Relaxed structures from a DFT study of CO adsorbed on θ-TaN(0001), with a full layer of NH in the places of the next N

They can include metastable forms and reference structures, such as a clean host or a free molecule. Learned potentials proposed many of the starting structures, and made any amorphous part.

A slab (CH12N48OTa48), relaxed in r2SCAN+rVV10 with the first 36 atoms held:
110
Lattice="10.1499 0 0 -5.0749 8.79 0 0 0 28" pbc="T T F"
Ta 0 0 5
Ta 5.075 0 5
Ta 2.537 1.465 5
Ta 7.612 1.465 5
Ta 0 2.93 5
Ta 5.075 2.93 5
Ta -2.537 4.395 5
Ta 2.537 4.395 5
Ta 0 5.86 5
Ta 5.075 5.86 5
Ta -2.537 7.325 5
Ta 2.537 7.325 5
N 3.383 0 6.44
N 8.458 0 6.44
N 0.846 1.465 6.44
N 5.921 1.465 6.44
N -1.692 2.93 6.44
N 3.383 2.93 6.44
N 0.846 4.395 6.44
N 5.921 4.395 6.44
N -1.692 5.86 6.44
N 3.383 5.86 6.44
N -4.229 7.325 6.44
N 0.846 7.325 6.44
Ta 0 0 7.88
Ta 5.075 0 7.88
Ta 2.537 1.465 7.88
Ta 7.612 1.465 7.88
Ta 0 2.93 7.88
Ta 5.075 2.93 7.88
Ta -2.537 4.395 7.88
Ta 2.537 4.395 7.88
Ta 0 5.86 7.88
Ta 5.075 5.86 7.88
Ta -2.537 7.325 7.88
Ta 2.537 7.325 7.88
N 8.458 0 9.313
N 0.845 1.464 9.314
N 5.92 1.464 9.313
N -1.692 2.931 9.315
N 3.383 2.929 9.313
N 0.845 4.395 9.313
N 5.921 4.396 9.314
N -1.692 5.86 9.314
N 3.384 5.86 9.314
N -4.228 7.324 9.314
N 0.846 7.324 9.314
N -1.692 8.789 9.315
Ta 0 0 10.77
Ta 2.535 1.464 10.771
Ta 7.61 1.466 10.77
Ta -0.003 2.931 10.769
Ta 5.073 2.928 10.77
Ta -2.537 4.398 10.77
Ta 2.539 4.393 10.769
Ta 0 5.859 10.769
Ta 5.078 5.862 10.768
Ta -2.537 7.323 10.772
Ta 2.541 7.324 10.767
Ta 0 8.788 10.77
N 8.462 0.003 12.181
N 0.834 1.465 12.18
N 5.915 1.46 12.177
N 3.379 2.921 12.178
N 8.448 2.938 12.179
N 0.847 4.396 12.178
N 5.917 4.397 12.183
N -1.692 5.861 12.183
N 3.397 5.855 12.18
N -4.224 7.327 12.182
N 0.852 7.317 12.178
N -1.698 8.783 12.186
Ta 10.13 0.001 13.635
Ta 2.523 1.454 13.645
Ta 7.606 1.468 13.64
Ta -0.015 2.934 13.64
Ta 5.071 2.931 13.638
Ta 2.54 4.393 13.638
Ta 7.594 4.381 13.643
Ta 0.031 5.858 13.635
Ta 5.063 5.86 13.639
Ta -2.528 7.337 13.643
Ta 2.548 7.318 13.639
Ta 0 8.778 13.642
N 3.396 0.006 14.88
N 8.451 0.003 14.879
N 0.837 1.46 14.889
N 5.917 1.466 14.874
N 3.38 2.927 14.874
N 8.451 2.929 14.886
N 0.851 4.388 14.88
N 5.913 4.401 14.896
N 3.382 5.855 14.883
N 0.854 7.323 14.88
N -1.698 5.879 15.045
N -4.125 7.349 15.102
H 5.839 6.547 15.711
H -4.191 8.161 15.717
H 3.413 0.033 15.892
H 8.429 0.019 15.89
H 5.913 1.464 15.886
H 0.815 1.584 15.894
H 3.385 2.929 15.886
H 8.443 2.889 15.898
H 5.882 4.278 15.901
H 0.907 4.381 15.892
H 3.352 5.84 15.895
H 0.897 7.339 15.892
C -1.398 5.652 16.201
O -1.124 5.422 17.313

A slab (H12N48Ta48), relaxed in r2SCAN+rVV10 with the first 36 atoms held:
108
Lattice="10.1499 0 0 -5.0749 8.79 0 0 0 28" pbc="T T F"
Ta 0 0 5
Ta 5.075 0 5
Ta 2.537 1.465 5
Ta 7.612 1.465 5
Ta 0 2.93 5
Ta 5.075 2.93 5
Ta -2.537 4.395 5
Ta 2.537 4.395 5
Ta 0 5.86 5
Ta 5.075 5.86 5
Ta -2.537 7.325 5
Ta 2.537 7.325 5
N 3.383 0 6.44
N 8.458 0 6.44
N 0.846 1.465 6.44
N 5.921 1.465 6.44
N -1.692 2.93 6.44
N 3.383 2.93 6.44
N 0.846 4.395 6.44
N 5.921 4.395 6.44
N -1.692 5.86 6.44
N 3.383 5.86 6.44
N -4.229 7.325 6.44
N 0.846 7.325 6.44
Ta 0 0 7.88
Ta 5.075 0 7.88
Ta 2.537 1.465 7.88
Ta 7.612 1.465 7.88
Ta 0 2.93 7.88
Ta 5.075 2.93 7.88
Ta -2.537 4.395 7.88
Ta 2.537 4.395 7.88
Ta 0 5.86 7.88
Ta 5.075 5.86 7.88
Ta -2.537 7.325 7.88
Ta 2.537 7.325 7.88
N 3.384 0.001 9.312
N 0.844 1.465 9.313
N 5.921 1.464 9.313
N -1.692 2.929 9.315
N 3.382 2.93 9.313
N 0.845 4.394 9.314
N 5.92 4.394 9.314
N -1.692 5.859 9.312
N 3.383 5.859 9.314
N 0.847 7.325 9.315
N 5.918 7.324 9.311
N 3.383 8.789 9.313
Ta 2.535 1.463 10.767
Ta 7.614 1.466 10.772
Ta -0.005 2.933 10.773
Ta 5.073 2.929 10.769
Ta 2.535 4.394 10.771
Ta 7.61 4.395 10.768
Ta 0 5.86 10.769
Ta 5.074 5.858 10.772
Ta -2.541 7.326 10.76
Ta 2.538 7.324 10.771
Ta -5.074 8.788 10.77
Ta 0.003 8.789 10.77
N -1.698 5.872 12.141
N 8.468 0.001 12.18
N 0.838 1.462 12.182
N 5.922 1.46 12.18
N -1.696 2.94 12.182
N 3.378 2.925 12.173
N 0.835 4.397 12.182
N 5.921 4.397 12.179
N 3.387 5.857 12.182
N -4.228 7.322 12.175
N 0.847 7.321 12.178
N -1.689 8.781 12.175
Ta 0.014 0.009 13.636
Ta 2.53 1.456 13.637
Ta 7.624 1.451 13.637
Ta -0.01 2.937 13.642
Ta 5.054 2.914 13.635
Ta 2.536 4.381 13.638
Ta 5.066 5.841 13.645
Ta -2.523 7.33 13.624
Ta 2.566 7.33 13.645
Ta 0.004 8.78 13.636
Ta -2.538 4.441 13.684
Ta -0.04 5.881 13.677
N -1.687 5.846 14.802
N 3.389 0.01 14.868
N 0.845 1.472 14.879
N 5.931 1.469 14.871
N 3.379 2.926 14.871
N 8.457 2.9 14.872
N 0.863 4.38 14.871
N 5.887 4.353 14.87
N 3.367 5.846 14.879
N 0.881 7.335 14.87
N 3.401 8.787 14.886
N 5.876 7.216 15.103
H -3.486 6.869 15.665
H 5.27 7.697 15.766
H 3.418 0.012 15.88
H 8.381 0.072 15.892
H 0.857 1.515 15.89
H 5.929 1.482 15.884
H 3.396 2.944 15.882
H 8.442 2.938 15.883
H 5.935 4.329 15.881
H 0.85 4.416 15.883
H 3.369 5.834 15.891
H 0.873 7.29 15.882

A slab (CH12N48OTa48), relaxed in rev-vdW-DF2 with the first 36 atoms held:
110
Lattice="10.1844 0 0 -5.0922 8.8199 0 0 0 28.0952" pbc="T T F"
Ta 0 0 5.017
Ta 5.092 0 5.017
Ta 2.546 1.47 5.017
Ta 7.638 1.47 5.017
Ta 0 2.94 5.017
Ta 5.092 2.94 5.017
Ta -2.546 4.41 5.017
Ta 2.546 4.41 5.017
Ta 0 5.88 5.017
Ta 5.092 5.88 5.017
Ta -2.546 7.35 5.017
Ta 2.546 7.35 5.017
N 3.394 0 6.462
N 8.487 0 6.462
N 0.849 1.47 6.462
N 5.941 1.47 6.462
N -1.698 2.94 6.462
N 3.395 2.94 6.462
N 0.849 4.41 6.462
N 5.941 4.41 6.462
N -1.698 5.88 6.462
N 3.394 5.88 6.462
N -4.243 7.35 6.462
N 0.849 7.35 6.462
Ta 0 0 7.907
Ta 5.092 0 7.907
Ta 2.546 1.47 7.907
Ta 7.638 1.47 7.907
Ta 0 2.94 7.907
Ta 5.092 2.94 7.907
Ta -2.546 4.41 7.907
Ta 2.546 4.41 7.907
Ta 0 5.88 7.907
Ta 5.092 5.88 7.907
Ta -2.546 7.35 7.907
Ta 2.546 7.35 7.907
N 8.487 0 9.345
N 0.848 1.47 9.346
N 5.94 1.47 9.345
N -1.698 2.941 9.346
N 3.394 2.939 9.345
N 0.848 4.41 9.345
N 5.941 4.411 9.346
N -1.698 5.88 9.346
N 3.395 5.88 9.346
N -4.243 7.35 9.346
N 0.849 7.349 9.346
N -1.698 8.819 9.347
Ta 0 0 10.806
Ta 2.543 1.469 10.807
Ta 7.636 1.471 10.806
Ta -0.003 2.942 10.805
Ta 5.09 2.938 10.806
Ta -2.546 4.414 10.806
Ta 2.548 4.409 10.806
Ta 0 5.88 10.806
Ta 5.096 5.883 10.805
Ta -2.545 7.348 10.808
Ta 2.55 7.35 10.804
Ta 0 8.818 10.806
N 8.492 0.004 12.222
N 0.837 1.47 12.221
N 5.936 1.466 12.217
N 3.391 2.932 12.219
N 8.476 2.949 12.221
N 0.85 4.412 12.219
N 5.938 4.413 12.225
N -1.697 5.882 12.224
N 3.41 5.875 12.221
N 0.856 7.343 12.219
N -4.238 7.353 12.224
N -1.704 8.814 12.227
Ta 10.166 0.002 13.681
Ta 2.534 1.461 13.69
Ta 7.633 1.473 13.684
Ta -0.013 2.945 13.685
Ta 5.088 2.941 13.683
Ta 2.549 4.408 13.682
Ta 7.62 4.397 13.688
Ta 0.031 5.879 13.681
Ta 5.081 5.88 13.684
Ta 2.556 7.345 13.684
Ta -2.536 7.363 13.689
Ta 0.001 8.81 13.686
N 3.407 0.006 14.932
N 8.48 0.003 14.93
N 0.839 1.465 14.94
N 5.937 1.471 14.925
N 3.391 2.937 14.925
N 8.479 2.938 14.936
N 0.854 4.404 14.931
N 5.933 4.416 14.947
N 3.393 5.875 14.934
N 0.857 7.348 14.931
N -1.701 5.904 15.088
N -4.137 7.377 15.15
H 5.849 6.563 15.759
H -4.202 8.192 15.778
H 5.934 1.468 15.946
H 3.396 2.938 15.947
H 3.423 0.029 15.954
H 8.457 0.018 15.951
H 0.816 1.586 15.956
H 8.469 2.894 15.958
H 5.899 4.289 15.962
H 0.909 4.396 15.952
H 3.362 5.859 15.956
H 0.897 7.362 15.953
C -1.449 5.651 16.26
O -1.215 5.397 17.385

A slab (CH12N48OTa48), relaxed in vdW-DF2 with the first 36 atoms held:
110
Lattice="10.427 0 0 -5.2135 9.03 0 0 0 28.7644" pbc="T T F"
Ta 0 0 5.137
Ta 5.214 0 5.137
Ta 2.606 1.505 5.137
Ta 7.82 1.505 5.137
Ta 0 3.01 5.137
Ta 5.214 3.01 5.137
Ta -2.606 4.515 5.137
Ta 2.606 4.515 5.137
Ta 0 6.02 5.137
Ta 5.213 6.02 5.137
Ta -2.606 7.525 5.137
Ta 2.606 7.525 5.137
N 3.475 0 6.616
N 8.689 0 6.616
N 0.869 1.505 6.616
N 6.083 1.505 6.616
N -1.738 3.01 6.616
N 3.475 3.01 6.616
N 0.869 4.515 6.616
N 6.083 4.515 6.616
N -1.738 6.02 6.616
N 3.475 6.02 6.616
N -4.345 7.525 6.616
N 0.869 7.525 6.616
Ta 0 0 8.095
Ta 5.214 0 8.095
Ta 2.606 1.505 8.095
Ta 7.82 1.505 8.095
Ta 0 3.01 8.095
Ta 5.214 3.01 8.095
Ta -2.606 4.515 8.095
Ta 2.606 4.515 8.095
Ta 0 6.02 8.095
Ta 5.213 6.02 8.095
Ta -2.606 7.525 8.095
Ta 2.606 7.525 8.095
N 8.689 0 9.567
N 0.868 1.504 9.567
N 6.082 1.504 9.566
N -1.738 3.011 9.568
N 3.475 3.009 9.566
N 0.868 4.514 9.566
N 6.083 4.516 9.567
N -1.738 6.02 9.568
N 3.476 6.02 9.568
N -4.344 7.524 9.568
N 0.869 7.524 9.567
N -1.739 9.028 9.569
Ta 0 0 11.066
Ta 2.604 1.504 11.066
Ta 7.818 1.506 11.065
Ta -0.003 3.011 11.063
Ta 5.212 3.007 11.064
Ta -2.606 4.519 11.065
Ta 2.608 4.513 11.063
Ta 0 6.02 11.064
Ta 5.217 6.023 11.061
Ta -2.606 7.522 11.069
Ta 2.61 7.525 11.062
Ta 0 9.028 11.064
N 8.693 0.003 12.514
N 0.858 1.505 12.512
N 6.076 1.5 12.507
N 3.471 3.001 12.508
N 8.678 3.019 12.511
N 0.87 4.518 12.51
N 6.079 4.516 12.514
N -1.739 6.023 12.517
N 3.492 6.015 12.509
N -4.338 7.527 12.514
N 0.877 7.517 12.509
N -1.747 9.021 12.519
Ta 10.409 0 14.013
Ta 2.592 1.494 14.016
Ta 7.813 1.509 14.012
Ta -0.015 3.018 14.012
Ta 5.21 3.01 14.01
Ta 2.611 4.513 14.01
Ta 7.799 4.501 14.016
Ta 0.035 6.019 14.006
Ta 5.2 6.008 14.007
Ta -2.602 7.538 14.022
Ta 2.622 7.517 14.013
Ta -0.002 9.015 14.013
N 3.49 0.007 15.271
N 8.68 0.005 15.267
N 0.857 1.507 15.272
N 6.077 1.504 15.26
N 3.472 3.006 15.261
N 8.68 3.007 15.273
N 0.876 4.51 15.267
N 6.074 4.521 15.284
N 3.478 6.014 15.274
N 0.879 7.522 15.268
N -1.727 6.022 15.473
N -4.228 7.614 15.551
H 5.902 6.81 16.119
H -4.118 8.359 16.239
H 3.519 0.041 16.288
H 8.666 0.012 16.283
H 6.074 1.5 16.278
H 0.837 1.596 16.286
H 3.475 3.006 16.278
H 8.674 2.974 16.29
H 6.04 4.423 16.297
H 0.913 4.504 16.284
H 3.446 5.99 16.29
H 0.912 7.537 16.285
C -1.599 5.924 16.684
O -1.473 5.824 17.853

A slab (CH12N48OTa48), relaxed in RPBE with the first 36 atoms held:
110
Lattice="10.2676 0 0 -5.1338 8.892 0 0 0 28.3248" pbc="T T F"
Ta 0 0 5.058
Ta 5.134 0 5.058
Ta 2.566 1.482 5.058
Ta 7.7 1.482 5.058
Ta 0 2.964 5.058
Ta 5.134 2.964 5.058
Ta -2.566 4.446 5.058
Ta 2.566 4.446 5.058
Ta 0 5.928 5.058
Ta 5.134 5.928 5.058
Ta -2.566 7.41 5.058
Ta 2.566 7.41 5.058
N 3.422 0 6.515
N 8.556 0 6.515
N 0.856 1.482 6.515
N 5.99 1.482 6.515
N -1.712 2.964 6.515
N 3.422 2.964 6.515
N 0.856 4.446 6.515
N 5.99 4.446 6.515
N -1.712 5.928 6.515
N 3.422 5.928 6.515
N -4.278 7.41 6.515
N 0.856 7.41 6.515
Ta 0 0 7.971
Ta 5.134 0 7.971
Ta 2.566 1.482 7.971
Ta 7.7 1.482 7.971
Ta 0 2.964 7.971
Ta 5.134 2.964 7.971
Ta -2.566 4.446 7.971
Ta 2.566 4.446 7.971
Ta 0 5.928 7.971
Ta 5.134 5.928 7.971
Ta -2.566 7.41 7.971
Ta 2.566 7.41 7.971
N 8.556 0 9.421
N 0.855 1.482 9.422
N 5.989 1.482 9.421
N -1.712 2.965 9.423
N 3.422 2.963 9.421
N 0.855 4.446 9.421
N 5.99 4.447 9.422
N -1.712 5.928 9.423
N 3.423 5.928 9.422
N -4.277 7.41 9.422
N 0.856 7.409 9.422
N -1.712 8.89 9.423
Ta 0 0 10.894
Ta 2.564 1.481 10.895
Ta 7.699 1.483 10.894
Ta -0.003 2.966 10.893
Ta 5.132 2.962 10.894
Ta -2.566 4.45 10.896
Ta 2.568 4.444 10.894
Ta 0 5.928 10.895
Ta 5.137 5.931 10.893
Ta -2.566 7.408 10.899
Ta 2.571 7.409 10.891
Ta 0 8.89 10.894
N 8.562 0.004 12.32
N 0.843 1.482 12.32
N 5.984 1.477 12.316
N 3.418 2.955 12.317
N 8.545 2.974 12.32
N 0.857 4.449 12.319
N 5.986 4.447 12.324
N -1.712 5.93 12.328
N 3.438 5.923 12.319
N -4.273 7.412 12.324
N 0.863 7.402 12.318
N -1.719 8.884 12.327
Ta 10.248 0.003 13.79
Ta 2.553 1.472 13.799
Ta 7.694 1.485 13.794
Ta -0.015 2.97 13.795
Ta 5.13 2.964 13.792
Ta 2.571 4.443 13.793
Ta 7.682 4.433 13.802
Ta 0.034 5.927 13.794
Ta 5.122 5.925 13.793
Ta -2.557 7.425 13.805
Ta 2.58 7.403 13.793
Ta 0 8.88 13.796
N 3.436 0.009 15.047
N 8.55 0.003 15.043
N 5.985 1.482 15.038
N 3.419 2.96 15.038
N 8.547 2.959 15.049
N 0.865 4.439 15.044
N 3.423 5.923 15.049
N 0.868 7.409 15.045
N 0.846 1.478 15.053
N 5.98 4.45 15.061
N -1.705 5.931 15.238
N -4.166 7.442 15.285
H 5.883 6.634 15.886
H -4.236 8.253 15.911
H 3.451 0.044 16.065
H 8.529 0.017 16.061
H 5.982 1.479 16.057
H 0.826 1.59 16.067
H 8.538 2.925 16.067
H 3.423 2.961 16.056
H 5.943 4.333 16.073
H 0.909 4.434 16.062
H 3.394 5.907 16.067
H 0.909 7.427 16.062
C -1.537 5.859 16.451
O -1.381 5.786 17.621

A slab (H12N48Ta48), relaxed in RPBE with the first 36 atoms held:
108
Lattice="10.2676 0 0 -5.1338 8.892 0 0 0 28.3248" pbc="T T F"
Ta 0 0 5.058
Ta 5.134 0 5.058
Ta 2.566 1.482 5.058
Ta 7.7 1.482 5.058
Ta 0 2.964 5.058
Ta 5.134 2.964 5.058
Ta -2.566 4.446 5.058
Ta 2.566 4.446 5.058
Ta 0 5.928 5.058
Ta 5.134 5.928 5.058
Ta -2.566 7.41 5.058
Ta 2.566 7.41 5.058
N 3.422 0 6.515
N 8.556 0 6.515
N 0.856 1.482 6.515
N 5.99 1.482 6.515
N -1.712 2.964 6.515
N 3.422 2.964 6.515
N 0.856 4.446 6.515
N 5.99 4.446 6.515
N -1.712 5.928 6.515
N 3.422 5.928 6.515
N -4.278 7.41 6.515
N 0.856 7.41 6.515
Ta 0 0 7.971
Ta 5.134 0 7.971
Ta 2.566 1.482 7.971
Ta 7.7 1.482 7.971
Ta 0 2.964 7.971
Ta 5.134 2.964 7.971
Ta -2.566 4.446 7.971
Ta 2.566 4.446 7.971
Ta 0 5.928 7.971
Ta 5.134 5.928 7.971
Ta -2.566 7.41 7.971
Ta 2.566 7.41 7.971
N 3.422 -0.001 9.421
N 8.556 -0.001 9.421
N 0.855 1.481 9.421
N 5.989 1.481 9.421
N -1.712 2.963 9.421
N 3.422 2.963 9.421
N 0.855 4.445 9.421
N 5.989 4.445 9.421
N -1.711 5.927 9.421
N 3.422 5.927 9.421
N -4.279 7.409 9.421
N 0.855 7.409 9.421
Ta 2.566 1.48 10.895
Ta 7.7 1.48 10.895
Ta -0.001 2.962 10.895
Ta 5.133 2.962 10.895
Ta 2.566 4.444 10.895
Ta 7.7 4.444 10.895
Ta -0.001 5.926 10.895
Ta 5.133 5.926 10.895
Ta -2.568 7.409 10.895
Ta 2.566 7.408 10.895
Ta -0.001 8.89 10.895
Ta 5.133 8.89 10.895
N 0.855 1.481 12.315
N 5.989 1.481 12.315
N 3.422 2.963 12.315
N 8.556 2.963 12.315
N 0.855 4.445 12.315
N 5.989 4.445 12.315
N -1.712 5.927 12.315
N 3.422 5.927 12.315
N 0.855 7.409 12.315
N 5.989 7.409 12.315
N -1.712 8.891 12.315
N 3.422 8.891 12.315
Ta 2.565 1.48 13.793
Ta 7.699 1.48 13.793
Ta -0.002 2.962 13.793
Ta 5.132 2.962 13.793
Ta 2.565 4.444 13.793
Ta 7.699 4.444 13.793
Ta -0.001 5.926 13.793
Ta 5.132 5.926 13.793
Ta -2.568 7.408 13.793
Ta 2.565 7.408 13.793
Ta -0.001 8.89 13.793
Ta 5.132 8.89 13.793
N 3.422 0 15.037
N 8.556 0 15.037
N 0.855 1.482 15.037
N 5.989 1.482 15.037
N -1.712 2.964 15.037
N 3.422 2.964 15.037
N 0.855 4.446 15.037
N 5.989 4.446 15.037
N -1.711 5.928 15.037
N 3.422 5.928 15.037
N -4.279 7.41 15.037
N 0.855 7.41 15.037
H 3.425 0.003 16.055
H 8.558 0.004 16.055
H 0.857 1.486 16.055
H 5.991 1.486 16.055
H -1.709 2.967 16.055
H 3.425 2.968 16.055
H 0.857 4.45 16.055
H 5.991 4.45 16.055
H -1.709 5.931 16.055
H 3.424 5.932 16.055
H -4.276 7.414 16.055
H 0.858 7.413 16.055
